Relaxed structures from a DFT study of an adatom of Ag on free-standing monolayer h-BN

They can include metastable forms and reference structures, such as a clean host or a free molecule. Learned potentials proposed many of the starting structures, and made any amorphous part.

A slab (AgB81N81, charge -2, net moment 1 μB), relaxed in r2SCAN+rVV10:
163
Lattice="22.4948 0 0 -11.2474 19.4811 0 0 0 16" pbc="T T F"
N 0 1.447 6.414
N -9.995 18.759 6.422
N 9.995 18.758 6.42
B 0 0.001 6.493
B 2.492 -0.001 6.469
B 4.994 -0.001 6.504
B 7.496 0 6.518
B 9.997 0 6.524
B 12.498 0 6.524
B 14.999 0 6.519
B 17.501 -0.001 6.502
B 20.002 -0.001 6.465
N 2.499 1.443 6.469
N 4.998 1.443 6.505
N 7.498 1.443 6.518
N 9.998 1.443 6.524
N 12.497 1.443 6.524
N 14.997 1.443 6.518
N 17.496 1.443 6.502
N 19.996 1.443 6.463
B -1.245 2.16 6.46
B 1.245 2.16 6.464
B 3.742 2.161 6.5
B 6.244 2.163 6.516
B 8.746 2.164 6.522
B 11.247 2.164 6.525
B 13.749 2.164 6.522
B 16.251 2.163 6.515
B 18.752 2.161 6.495
N -1.25 3.609 6.475
N 1.25 3.609 6.479
N 3.749 3.608 6.505
N 6.248 3.608 6.517
N 8.748 3.608 6.523
N 11.247 3.608 6.525
N 13.747 3.608 6.523
N 16.247 3.608 6.516
N 18.746 3.608 6.5
B -2.496 4.326 6.499
B 0 4.325 6.491
B 2.496 4.326 6.503
B 4.995 4.327 6.516
B 7.496 4.328 6.522
B 9.997 4.329 6.525
B 12.498 4.329 6.525
B 14.999 4.328 6.522
B 17.5 4.327 6.513
N -2.499 5.773 6.509
N 0 5.774 6.504
N 2.499 5.773 6.511
N 4.998 5.773 6.519
N 7.498 5.773 6.523
N 9.998 5.773 6.525
N 12.497 5.773 6.525
N 14.997 5.773 6.522
N 17.496 5.773 6.517
B -3.747 6.492 6.517
B -1.249 6.492 6.512
B 1.249 6.492 6.513
B 3.747 6.492 6.519
B 6.246 6.493 6.523
B 8.747 6.494 6.525
B 11.247 6.494 6.526
B 13.748 6.494 6.524
B 16.248 6.493 6.522
N -3.749 7.938 6.521
N -1.25 7.938 6.519
N 1.25 7.938 6.519
N 3.749 7.938 6.522
N 6.248 7.937 6.524
N 8.748 7.938 6.525
N 11.247 7.938 6.525
N 13.747 7.938 6.524
N 16.247 7.937 6.523
B -4.998 8.658 6.523
B -2.499 8.658 6.522
B 0 8.658 6.521
B 2.499 8.658 6.522
B 4.998 8.658 6.524
B 7.497 8.659 6.525
B 9.997 8.66 6.525
B 12.497 8.66 6.525
B 14.997 8.659 6.524
N -4.999 10.102 6.523
N -2.499 10.102 6.523
N 0 10.102 6.523
N 2.499 10.102 6.524
N 4.999 10.102 6.525
N 7.498 10.102 6.524
N 9.998 10.102 6.523
N 12.497 10.102 6.522
N 14.997 10.102 6.523
B -6.248 10.824 6.523
B -3.749 10.824 6.524
B -1.25 10.823 6.524
B 1.25 10.823 6.525
B 3.749 10.824 6.525
B 6.248 10.825 6.524
B 8.748 10.826 6.523
B 11.247 10.826 6.521
B 13.747 10.826 6.521
N -6.248 12.267 6.52
N -3.749 12.267 6.523
N -1.25 12.267 6.525
N 1.25 12.267 6.525
N 3.749 12.267 6.524
N 6.248 12.267 6.522
N 8.748 12.267 6.518
N 11.247 12.267 6.516
N 13.747 12.267 6.517
B -7.499 12.991 6.517
B -4.999 12.989 6.521
B -2.5 12.988 6.524
B 0 12.988 6.525
B 2.5 12.988 6.525
B 4.999 12.989 6.523
B 7.499 12.991 6.519
B 9.998 12.993 6.514
B 12.497 12.993 6.513
N -7.498 14.431 6.509
N -4.998 14.431 6.517
N -2.499 14.431 6.523
N 0 14.431 6.525
N 2.499 14.431 6.524
N 4.998 14.431 6.519
N 7.498 14.431 6.511
N 9.998 14.432 6.502
N 12.497 14.432 6.501
B -8.75 15.158 6.5
B -6.25 15.155 6.512
B -3.75 15.153 6.52
B -1.25 15.153 6.524
B 1.25 15.153 6.525
B 3.75 15.153 6.522
B 6.25 15.155 6.514
B 8.749 15.158 6.502
B 11.247 15.161 6.496
N -8.747 16.595 6.478
N -6.248 16.595 6.505
N -3.749 16.595 6.518
N -1.249 16.595 6.524
N 1.25 16.595 6.524
N 3.749 16.595 6.52
N 6.248 16.595 6.507
N 8.747 16.595 6.479
N 11.247 16.596 6.464
B -10 17.324 6.464
B -7.502 17.32 6.494
B -5.001 17.317 6.513
B -2.5 17.317 6.522
B 0 17.317 6.524
B 2.501 17.317 6.523
B 5.001 17.317 6.514
B 7.502 17.32 6.494
B 10 17.324 6.464
N -7.498 18.76 6.483
N -4.999 18.76 6.511
N -2.499 18.76 6.521
N 0 18.76 6.524
N 2.499 18.76 6.522
N 4.999 18.76 6.512
N 7.498 18.76 6.48
Ag 0.017 0.003 9.586

A slab (AgB81N81, charge +1), relaxed in HSE06:
163
Lattice="22.4557 0 0 -11.2278 19.4472 0 0 0 16" pbc="T T F"
N -3.742 7.919 6.738
N -1.245 7.917 6.748
N 1.252 7.919 6.739
N 3.747 7.919 6.739
N 6.241 7.919 6.748
N 16.219 7.919 6.74
B -2.496 8.644 6.726
B 0.006 8.644 6.725
B 2.504 8.643 6.723
B 4.998 8.641 6.732
B 7.49 8.64 6.747
B 14.968 8.641 6.74
B 17.462 8.643 6.727
N -4.989 10.079 6.715
N -2.493 10.078 6.704
N 0.003 10.078 6.7
N 2.499 10.079 6.703
N 4.994 10.079 6.718
N 7.488 10.079 6.739
N 14.972 10.079 6.735
B -3.743 10.802 6.706
B -1.245 10.802 6.697
B 1.252 10.802 6.695
B 3.748 10.801 6.706
B 6.243 10.8 6.725
B 8.736 10.799 6.745
B 13.723 10.8 6.745
B 16.217 10.801 6.725
N -6.236 12.24 6.731
N -3.741 12.239 6.71
N -1.245 12.239 6.696
N 1.251 12.239 6.693
N 3.746 12.24 6.703
N 6.241 12.24 6.725
N 8.736 12.239 6.747
B -7.484 12.959 6.747
B -4.989 12.961 6.726
B -2.493 12.961 6.707
B 0.003 12.961 6.698
B 2.499 12.961 6.7
B 4.994 12.959 6.716
B 7.488 12.958 6.739
N -4.988 14.4 6.742
N -2.493 14.4 6.723
N 0.003 14.4 6.711
N 2.498 14.4 6.711
N 4.993 14.4 6.726
N 7.488 14.4 6.749
B -3.74 15.121 6.741
B -1.245 15.121 6.725
B 1.25 15.121 6.718
B 3.745 15.12 6.725
B 6.24 15.117 6.744
N -1.245 16.561 6.745
N 1.251 16.561 6.737
N 3.746 16.561 6.742
B 0.002 17.281 6.749
B 2.497 17.281 6.747
N 2.497 1.436 6.843
N 4.992 1.437 6.81
N 7.488 1.436 6.794
N 9.983 1.436 6.784
N 12.478 1.436 6.778
N 14.974 1.437 6.786
N 17.469 1.436 6.821
B 3.752 2.156 6.821
B 6.244 2.157 6.799
B 8.736 2.157 6.788
B 11.229 2.157 6.78
B 13.722 2.157 6.78
B 16.214 2.156 6.8
N 3.747 3.598 6.814
N 6.241 3.598 6.794
N 8.736 3.597 6.786
N 11.23 3.597 6.78
N 13.725 3.598 6.779
N 16.219 3.598 6.797
B 2.513 4.323 6.824
B 5 4.32 6.792
B 7.491 4.319 6.784
B 9.983 4.318 6.779
B 12.474 4.319 6.775
B 14.965 4.32 6.778
B 17.453 4.323 6.811
N -2.495 5.76 6.837
N 0.004 5.76 6.841
N 2.5 5.759 6.796
N 4.994 5.759 6.775
N 7.489 5.758 6.773
N 9.983 5.758 6.773
N 12.477 5.758 6.768
N 14.971 5.759 6.767
N 17.466 5.759 6.786
B -1.245 6.49 6.802
B 1.262 6.488 6.784
B 3.754 6.483 6.766
B 6.245 6.48 6.764
B 8.737 6.479 6.767
B 11.229 6.479 6.766
B 13.72 6.481 6.76
B 16.211 6.483 6.76
B 18.703 6.488 6.779
N 8.736 7.919 6.758
N 11.23 7.919 6.76
N 13.724 7.919 6.751
B 9.983 8.639 6.756
B 12.475 8.64 6.753
N 9.983 10.079 6.752
N 12.477 10.079 6.751
B 11.23 10.799 6.753
N 11.23 12.239 6.757
N 13.725 12.24 6.751
B 9.983 12.957 6.757
B 12.477 12.958 6.76
N -7.483 14.4 6.761
N 9.983 14.399 6.768
N 12.478 14.4 6.772
B -8.73 15.117 6.775
B -6.235 15.12 6.76
B 8.735 15.115 6.767
B 11.23 15.115 6.779
N -8.731 16.56 6.792
N -6.236 16.561 6.778
N -3.741 16.561 6.761
N 6.241 16.56 6.761
N 8.735 16.56 6.786
N 11.23 16.56 6.798
B -7.482 17.278 6.793
B -4.987 17.281 6.777
B -2.492 17.281 6.761
B 4.992 17.278 6.759
B 7.486 17.274 6.783
B 9.983 17.271 6.805
B 12.479 17.274 6.805
N -9.978 18.72 6.828
N -7.484 18.722 6.81
N -4.988 18.723 6.792
N -2.493 18.722 6.777
N 0.003 18.723 6.766
N 2.499 18.723 6.764
N 4.994 18.722 6.778
N 7.488 18.72 6.808
N 9.983 18.72 6.838
B -8.727 19.437 6.826
B -6.233 19.441 6.804
B -3.739 19.442 6.788
B -1.245 19.443 6.775
B 1.249 19.442 6.769
B 3.743 19.441 6.775
B 6.237 19.437 6.801
B 8.733 19.427 6.839
B 11.233 19.427 6.849
N 0.003 1.433 6.897
N 19.962 1.433 6.888
B 21.21 2.123 6.928
B 1.261 2.151 6.87
B 18.705 2.151 6.856
N 1.253 3.598 6.881
N 18.712 3.598 6.87
B 0.032 4.335 6.907
B 19.933 4.335 6.901
N -1.246 3.6 7.069
Ag -1.249 3.609 9.307

A slab (AgB81N81, net moment 1 μB), relaxed in HSE06:
163
Lattice="22.4557 0 0 -11.2278 19.4472 0 0 0 16" pbc="T T F"
N 4.99 5.762 6.147
N 7.485 5.762 6.145
B 3.742 6.483 6.148
B 6.237 6.483 6.142
B 8.732 6.483 6.145
N 1.247 7.923 6.148
N 3.742 7.923 6.141
N 6.237 7.923 6.138
N 8.732 7.923 6.141
N 11.228 7.923 6.149
B 0 8.643 6.148
B 2.495 8.643 6.141
B 4.99 8.643 6.138
B 7.485 8.643 6.139
B 9.98 8.643 6.144
N -4.991 10.084 6.148
N -2.495 10.084 6.144
N 0 10.084 6.141
N 2.495 10.084 6.138
N 4.99 10.084 6.138
N 7.485 10.084 6.14
N 9.98 10.084 6.144
N 12.475 10.084 6.148
N 14.97 10.084 6.15
B -6.238 10.804 6.147
B -3.743 10.804 6.144
B -1.248 10.804 6.14
B 1.247 10.804 6.139
B 3.742 10.804 6.139
B 6.237 10.804 6.141
B 8.732 10.804 6.145
B 11.227 10.804 6.148
B 13.723 10.804 6.149
N -6.238 12.245 6.145
N -3.743 12.245 6.14
N -1.248 12.245 6.138
N 1.247 12.245 6.14
N 3.742 12.245 6.144
N 6.237 12.245 6.149
B -7.486 12.965 6.15
B -4.99 12.965 6.143
B -2.495 12.965 6.14
B 0 12.965 6.14
B 2.495 12.965 6.145
N -4.99 14.405 6.146
N -2.495 14.405 6.142
N 0 14.405 6.145
B -3.743 15.126 6.146
B -1.248 15.126 6.146
B 0 0 6.192
B 2.495 0 6.178
B 4.99 0 6.165
B 7.485 0 6.159
B 9.98 0 6.164
B 12.475 0 6.177
B 14.97 0 6.191
B 17.465 0 6.201
B 19.96 0 6.2
N 0 1.441 6.191
N 2.495 1.441 6.178
N 4.99 1.441 6.165
N 7.485 1.441 6.159
N 9.98 1.441 6.165
N 12.475 1.441 6.179
N 14.97 1.441 6.194
N 17.465 1.441 6.203
N 19.96 1.441 6.202
B -1.248 2.161 6.195
B 1.248 2.161 6.183
B 3.743 2.161 6.169
B 6.238 2.161 6.159
B 8.733 2.161 6.16
B 11.228 2.161 6.17
B 13.723 2.161 6.186
B 16.217 2.161 6.198
B 18.712 2.161 6.202
N -1.248 3.602 6.19
N 1.247 3.602 6.177
N 3.742 3.602 6.163
N 6.237 3.601 6.154
N 8.732 3.601 6.156
N 11.228 3.601 6.167
N 13.723 3.601 6.182
N 16.218 3.602 6.193
N 18.713 3.602 6.197
B -2.496 4.322 6.189
B 0 4.322 6.179
B 2.495 4.322 6.166
B 4.99 4.322 6.155
B 7.485 4.322 6.151
B 9.98 4.322 6.158
B 12.475 4.322 6.171
B 14.97 4.322 6.184
B 17.465 4.322 6.191
N -2.495 5.762 6.178
N 0 5.762 6.169
N 2.495 5.762 6.157
N 9.98 5.762 6.152
N 12.475 5.762 6.164
N 14.97 5.762 6.175
N 17.465 5.762 6.181
B -3.743 6.483 6.174
B -1.248 6.483 6.168
B 1.247 6.483 6.158
B 11.228 6.483 6.154
B 13.723 6.483 6.165
B 16.218 6.483 6.173
N -3.743 7.923 6.161
N -1.248 7.923 6.156
N 13.723 7.923 6.157
N 16.218 7.923 6.162
B -4.991 8.643 6.157
B -2.495 8.643 6.154
B 12.475 8.643 6.151
B 14.97 8.643 6.156
N 8.732 12.245 6.152
N 11.227 12.245 6.153
N 13.723 12.245 6.15
B 4.99 12.965 6.152
B 7.485 12.965 6.156
B 9.98 12.965 6.158
B 12.475 12.965 6.155
N -7.486 14.405 6.154
N 2.495 14.405 6.154
N 4.99 14.405 6.163
N 7.485 14.405 6.169
N 9.98 14.405 6.169
N 12.475 14.405 6.163
B -8.733 15.126 6.163
B -6.238 15.126 6.153
B 1.247 15.126 6.154
B 3.742 15.126 6.164
B 6.237 15.126 6.173
B 8.732 15.126 6.175
B 11.227 15.125 6.172
N -8.733 16.566 6.169
N -6.238 16.566 6.158
N -3.743 16.566 6.151
N -1.248 16.566 6.153
N 1.247 16.566 6.163
N 3.742 16.566 6.176
N 6.237 16.566 6.185
N 8.732 16.566 6.187
N 11.227 16.566 6.181
B -9.981 17.286 6.179
B -7.485 17.286 6.166
B -4.99 17.287 6.156
B -2.495 17.287 6.154
B 0 17.287 6.161
B 2.495 17.287 6.174
B 4.99 17.287 6.186
B 7.485 17.286 6.192
B 9.98 17.286 6.189
N -9.98 18.727 6.183
N -7.485 18.727 6.17
N -4.99 18.727 6.16
N -2.495 18.727 6.158
N 0 18.727 6.167
N 2.495 18.727 6.182
N 4.99 18.727 6.195
N 7.485 18.727 6.2
N 9.98 18.727 6.195
Ag -11.177 19.422 9.862

A slab (AgB81N81, net moment 1 μB), relaxed in HSE06:
163
Lattice="22.4557 0 0 -11.2278 19.4472 0 0 0 16" pbc="T T F"
N -2.496 10.082 6.238
N -0.001 10.082 6.249
B -3.743 10.802 6.24
B -1.248 10.802 6.234
N -3.743 12.243 6.225
N -1.248 12.243 6.223
B -4.991 12.963 6.234
B -2.496 12.963 6.217
B -0.001 12.963 6.235
N -4.991 14.404 6.224
N -2.496 14.404 6.214
N -0.001 14.404 6.233
B -6.239 15.124 6.238
B -3.743 15.124 6.219
B -1.248 15.124 6.225
N -6.239 16.565 6.237
N -3.743 16.565 6.226
N -1.248 16.565 6.237
B -7.486 17.285 6.249
B -4.991 17.285 6.237
B -2.496 17.285 6.24
B 2.495 -0.002 6.262
B 4.989 -0.002 6.262
B 7.484 -0.002 6.271
B 9.979 -0.002 6.284
B 12.474 -0.002 6.293
B 14.969 -0.002 6.29
B 17.464 -0.002 6.279
N -0.001 1.439 6.269
N 2.494 1.439 6.27
N 4.989 1.439 6.281
N 7.484 1.439 6.297
N 9.979 1.439 6.311
N 12.474 1.439 6.313
N 14.969 1.439 6.298
N 17.464 1.439 6.277
N 19.959 1.439 6.267
B -1.249 2.16 6.268
B 1.247 2.16 6.271
B 3.742 2.159 6.282
B 6.237 2.159 6.3
B 8.732 2.159 6.318
B 11.227 2.159 6.325
B 13.722 2.159 6.313
B 16.217 2.159 6.29
B 18.711 2.16 6.271
N -1.249 3.6 6.266
N 1.247 3.6 6.276
N 3.742 3.6 6.296
N 6.237 3.6 6.321
N 8.732 3.6 6.343
N 11.227 3.6 6.347
N 13.722 3.6 6.327
N 16.217 3.6 6.296
N 18.712 3.6 6.271
B -2.496 4.32 6.267
B -0.001 4.32 6.271
B 2.494 4.32 6.289
B 4.989 4.32 6.316
B 7.484 4.32 6.343
B 12.475 4.32 6.346
B 14.969 4.32 6.317
B 17.464 4.32 6.284
N -2.496 5.761 6.265
N -0.001 5.761 6.27
N 2.494 5.761 6.295
N 4.989 5.761 6.329
N 14.97 5.761 6.324
N 17.465 5.761 6.286
B -3.744 6.481 6.272
B -1.248 6.481 6.263
B 1.247 6.481 6.281
B 3.742 6.481 6.314
B 6.237 6.481 6.35
B 13.722 6.481 6.345
B 16.217 6.481 6.304
N -3.744 7.921 6.265
N -1.248 7.921 6.256
N 1.247 7.921 6.278
N 3.742 7.921 6.317
N 13.722 7.921 6.346
N 16.217 7.921 6.301
B -4.991 8.642 6.276
B -2.496 8.642 6.252
B -0.001 8.642 6.26
B 2.494 8.642 6.294
B 4.989 8.642 6.336
B 14.97 8.642 6.32
N -4.991 10.082 6.262
N 2.494 10.082 6.289
N 4.989 10.082 6.333
N 14.97 10.082 6.308
B -6.239 10.802 6.276
B 1.247 10.802 6.263
B 3.742 10.802 6.307
B 6.237 10.802 6.345
B 13.722 10.802 6.322
N -6.239 12.243 6.259
N 1.247 12.243 6.255
N 3.742 12.243 6.299
N 6.237 12.243 6.334
N 8.732 12.243 6.347
N 11.227 12.243 6.337
N 13.722 12.243 6.304
B -7.486 12.963 6.273
B 2.494 12.963 6.274
B 4.989 12.963 6.312
B 7.484 12.963 6.333
B 9.98 12.963 6.333
B 12.475 12.963 6.311
N -7.486 14.404 6.257
N 2.494 14.404 6.27
N 4.989 14.404 6.301
N 7.484 14.404 6.316
N 9.98 14.404 6.312
N 12.475 14.404 6.292
B -8.734 15.124 6.268
B 1.247 15.124 6.253
B 3.742 15.124 6.285
B 6.237 15.124 6.303
B 8.732 15.124 6.306
B 11.227 15.124 6.294
N -8.734 16.564 6.258
N 1.247 16.564 6.261
N 3.742 16.564 6.282
N 6.237 16.564 6.291
N 8.732 16.564 6.289
N 11.227 16.564 6.278
B -9.981 17.284 6.266
B -0.001 17.285 6.257
B 2.494 17.285 6.276
B 4.989 17.285 6.286
B 7.484 17.284 6.285
B 9.979 17.284 6.279
N -9.981 18.725 6.262
N -7.486 18.725 6.255
N -4.991 18.725 6.254
N -2.496 18.725 6.263
N -0.001 18.725 6.278
N 2.494 18.725 6.287
N 4.989 18.725 6.284
N 7.484 18.725 6.275
N 9.979 18.725 6.271
B -11.228 19.445 6.268
B 8.731 19.445 6.271
B 9.979 4.32 6.356
N 7.484 5.76 6.36
N 9.98 5.76 6.373
N 12.475 5.761 6.359
B 8.732 6.481 6.373
B 11.227 6.481 6.372
N 6.237 7.921 6.356
N 8.732 7.921 6.38
N 11.227 7.921 6.376
B 7.484 8.642 6.369
B 9.98 8.642 6.378
B 12.475 8.642 6.36
N 7.484 10.082 6.364
N 9.98 10.082 6.371
N 12.475 10.082 6.351
B 8.732 10.802 6.363
B 11.227 10.802 6.355
Ag 21.357 0.959 9.786

A slab (AgB81N81, net moment 1 μB), relaxed in HSE06:
163
Lattice="22.4557 0 0 -11.2278 19.4472 0 0 0 16" pbc="T T F"
N -0.009 1.419 6.11
N 2.486 1.419 6.11
N 4.981 1.42 6.112
N 7.476 1.42 6.115
N 9.971 1.42 6.117
N 12.466 1.42 6.117
N 14.962 1.42 6.116
N 17.457 1.42 6.113
N 19.952 1.419 6.111
B 1.239 2.139 6.109
B 3.734 2.14 6.11
B 6.229 2.14 6.112
B 8.724 2.14 6.115
B 11.219 2.14 6.116
B 13.714 2.14 6.116
B 16.209 2.14 6.114
B 18.704 2.14 6.112
B 21.199 2.14 6.11
N -1.257 3.58 6.109
N 1.239 3.58 6.108
N 3.734 3.58 6.108
N 6.229 3.58 6.11
N 8.724 3.58 6.112
N 11.219 3.58 6.114
N 13.714 3.58 6.115
N 16.209 3.58 6.113
N 18.704 3.58 6.111
B -0.009 4.301 6.108
B 2.486 4.3 6.107
B 4.981 4.301 6.108
B 7.476 4.301 6.11
B 9.971 4.301 6.113
B 12.466 4.301 6.114
B 14.962 4.301 6.114
B 17.457 4.301 6.112
B 19.952 4.301 6.11
N -2.504 5.741 6.109
N -0.009 5.741 6.107
N 2.486 5.741 6.105
N 4.981 5.741 6.106
N 7.476 5.741 6.108
N 9.971 5.741 6.111
N 12.466 5.741 6.113
N 14.962 5.741 6.113
N 17.457 5.741 6.112
B -1.257 6.462 6.108
B 1.239 6.462 6.106
B 3.734 6.462 6.105
B 6.229 6.461 6.106
B 8.724 6.461 6.109
B 11.219 6.461 6.111
B 13.714 6.461 6.112
B 16.209 6.461 6.112
B 18.704 6.461 6.111
N -3.752 7.902 6.111
N -1.257 7.902 6.108
N 1.239 7.902 6.105
N 3.734 7.902 6.104
N 6.229 7.902 6.105
N 8.724 7.902 6.108
N 11.219 7.902 6.11
N 13.714 7.902 6.112
N 16.209 7.902 6.112
B -2.504 8.622 6.11
B -0.009 8.622 6.108
B 2.486 8.622 6.106
B 4.981 8.622 6.105
B 7.476 8.622 6.106
B 9.971 8.622 6.109
B 12.466 8.622 6.111
B 14.962 8.622 6.112
B 17.457 8.622 6.112
N -4.999 10.063 6.113
N -2.504 10.063 6.112
N -0.009 10.063 6.109
N 2.486 10.063 6.107
N 4.981 10.063 6.106
N 7.476 10.063 6.107
N 9.971 10.063 6.108
N 12.466 10.063 6.111
N 14.962 10.063 6.112
B -3.752 10.783 6.113
B -1.256 10.783 6.112
B 1.239 10.783 6.11
B 3.734 10.783 6.108
B 6.229 10.783 6.107
B 8.724 10.783 6.108
B 11.219 10.783 6.11
B 13.714 10.783 6.112
B 16.209 10.783 6.113
N -6.247 12.224 6.114
N -3.752 12.224 6.115
N -1.256 12.224 6.114
N 1.239 12.224 6.112
N 3.734 12.224 6.11
N 6.229 12.224 6.109
N 8.724 12.224 6.109
N 11.219 12.224 6.11
N 13.714 12.224 6.112
B -4.999 12.944 6.115
B -2.504 12.944 6.116
B -0.009 12.944 6.115
B 2.486 12.944 6.113
B 4.981 12.944 6.111
B 7.476 12.944 6.109
B 9.971 12.944 6.11
B 12.466 12.944 6.111
B 14.962 12.944 6.113
N -7.494 14.384 6.114
N -4.999 14.384 6.116
N -2.504 14.384 6.117
N -0.009 14.384 6.117
N 2.486 14.384 6.115
N 4.981 14.384 6.113
N 7.476 14.384 6.111
N 9.971 14.384 6.11
N 12.466 14.384 6.111
B -6.247 15.105 6.115
B -3.752 15.105 6.117
B -1.256 15.105 6.118
B 1.239 15.105 6.117
B 3.734 15.105 6.115
B 6.229 15.105 6.112
B 8.724 15.105 6.111
B 11.219 15.105 6.111
B 13.714 15.105 6.112
N -8.742 16.545 6.113
N -6.247 16.545 6.115
N -3.752 16.545 6.118
N -1.256 16.545 6.119
N 1.239 16.545 6.118
N 3.734 16.545 6.116
N 6.229 16.545 6.113
N 8.724 16.545 6.111
N 11.219 16.545 6.111
B -7.494 17.265 6.114
B -4.999 17.265 6.116
B -2.504 17.265 6.119
B -0.009 17.265 6.119
B 2.486 17.265 6.118
B 4.981 17.265 6.115
B 7.476 17.265 6.112
B 9.971 17.265 6.111
B 12.466 17.265 6.112
N -9.989 18.706 6.111
N -7.494 18.706 6.113
N -4.999 18.706 6.115
N -2.504 18.706 6.118
N -0.009 18.706 6.119
N 2.486 18.706 6.118
N 4.981 18.706 6.115
N 7.476 18.706 6.113
N 9.971 18.706 6.111
B -8.742 19.426 6.112
B -6.247 19.426 6.114
B -3.752 19.426 6.116
B -1.256 19.426 6.118
B 1.239 19.426 6.118
B 3.734 19.426 6.116
B 6.229 19.426 6.114
B 8.724 19.426 6.112
B 11.219 19.426 6.111
Ag 1.495 4.85 9.896

A slab (AgB81N81, charge -1), relaxed in HSE06:
163
Lattice="22.4557 0 0 -11.2278 19.4472 0 0 0 16" pbc="T T F"
N 0.003 1.445 6.142
B -0.001 0.011 6.187
B 2.493 0.007 6.179
B 4.989 0.005 6.166
B 7.486 0.005 6.158
B 9.983 0.004 6.171
B 12.479 0.004 6.203
B 14.976 0.005 6.235
B 17.472 0.007 6.24
B 19.965 0.011 6.212
N 2.497 1.445 6.169
N 4.992 1.445 6.173
N 7.487 1.445 6.171
N 9.983 1.445 6.183
N 12.478 1.445 6.21
N 14.973 1.445 6.232
N 17.468 1.445 6.222
N 19.961 1.445 6.165
B -1.245 2.165 6.196
B 1.243 2.165 6.176
B 3.739 2.164 6.186
B 6.237 2.165 6.186
B 8.734 2.165 6.191
B 11.231 2.165 6.209
B 13.728 2.164 6.232
B 16.226 2.164 6.238
B 18.722 2.164 6.211
N -1.246 3.607 6.167
N 1.249 3.606 6.186
N 3.744 3.606 6.206
N 6.239 3.606 6.213
N 8.735 3.606 6.219
N 11.23 3.606 6.232
N 13.725 3.605 6.247
N 16.221 3.606 6.245
N 18.715 3.606 6.213
B -2.489 4.321 6.218
B -0.002 4.321 6.207
B 2.491 4.323 6.22
B 4.988 4.324 6.23
B 7.485 4.325 6.235
B 9.982 4.325 6.243
B 17.474 4.322 6.247
N -2.493 5.767 6.239
N 0.002 5.767 6.234
N 2.496 5.766 6.25
N -6.235 12.25 6.25
N -3.74 12.249 6.23
N -1.245 12.25 6.24
B -4.988 12.97 6.225
B -2.493 12.969 6.22
B 0.002 12.969 6.246
N -7.483 14.41 6.229
N -4.988 14.41 6.196
N -2.493 14.41 6.191
N 0.002 14.41 6.22
B -8.731 15.134 6.24
B -6.236 15.132 6.2
B -3.741 15.13 6.18
B -1.245 15.13 6.193
B 1.25 15.13 6.234
N -8.73 16.571 6.211
N -6.235 16.571 6.175
N -3.74 16.57 6.157
N -1.245 16.57 6.171
N 1.249 16.57 6.213
N 11.23 16.572 6.246
B -9.98 17.297 6.218
B -7.485 17.293 6.186
B -4.989 17.292 6.161
B -2.493 17.291 6.159
B 0.003 17.291 6.187
B 2.498 17.292 6.232
B 9.982 17.299 6.248
N -9.978 18.732 6.184
N -7.483 18.731 6.17
N -4.988 18.731 6.154
N -2.493 18.731 6.154
N 0.002 18.731 6.18
N 2.497 18.731 6.22
N 4.992 18.732 6.246
N 7.487 18.732 6.234
N 9.982 18.732 6.201
B 12.48 4.325 6.254
B 14.977 4.324 6.259
N 4.992 5.766 6.264
N 7.487 5.766 6.27
N 9.982 5.766 6.274
N 12.478 5.766 6.278
N 14.973 5.766 6.276
N 17.468 5.767 6.261
B -3.737 6.483 6.263
B -1.245 6.482 6.253
B 1.246 6.483 6.261
B 3.74 6.484 6.276
B 6.237 6.485 6.286
B 8.734 6.486 6.29
B 11.231 6.486 6.29
B 13.728 6.485 6.288
B 16.224 6.484 6.278
N -3.74 7.928 6.271
N -1.245 7.928 6.269
N 1.249 7.928 6.283
N 3.744 7.927 6.303
N 6.239 7.927 6.316
N 8.735 7.927 6.318
N 11.23 7.927 6.312
N 13.726 7.928 6.301
N 16.221 7.928 6.285
B -4.986 8.646 6.278
B -2.492 8.645 6.271
B 0.001 8.645 6.28
B 2.495 8.645 6.302
B 4.99 8.646 6.321
B 7.486 8.647 6.33
B 9.982 8.648 6.326
B 12.479 8.648 6.313
B 14.975 8.647 6.295
N -4.988 10.089 6.269
N -2.493 10.089 6.263
N 0.002 10.089 6.279
N 2.496 10.089 6.308
N 4.991 10.088 6.335
N 7.487 10.089 6.346
N 9.983 10.089 6.338
N 12.478 10.089 6.317
N 14.973 10.089 6.291
B -6.234 10.808 6.271
B -3.74 10.808 6.256
B -1.245 10.807 6.262
B 1.249 10.808 6.29
B 3.743 10.808 6.323
B 6.239 10.809 6.345
B 8.735 10.81 6.347
B 11.23 10.81 6.329
B 13.726 10.81 6.3
N 1.249 12.25 6.275
N 3.744 12.25 6.316
N 6.239 12.25 6.344
N 13.726 12.25 6.286
N 8.735 12.25 6.346
N 11.23 12.25 6.323
B -7.483 12.971 6.256
B 2.497 12.97 6.288
B 4.992 12.971 6.327
B 7.487 12.973 6.342
B 9.983 12.973 6.33
B 12.478 12.973 6.297
N 2.497 14.41 6.268
N 4.992 14.411 6.31
N 7.487 14.411 6.326
N 9.983 14.411 6.31
N 12.478 14.411 6.273
B 3.745 15.132 6.282
B 6.24 15.134 6.311
B 8.735 15.136 6.308
B 11.23 15.136 6.28
N 3.744 16.571 6.26
N 6.239 16.572 6.285
N 8.735 16.572 6.275
B 4.994 17.294 6.267
B 7.489 17.297 6.271
Ag -1.178 2.083 9.858
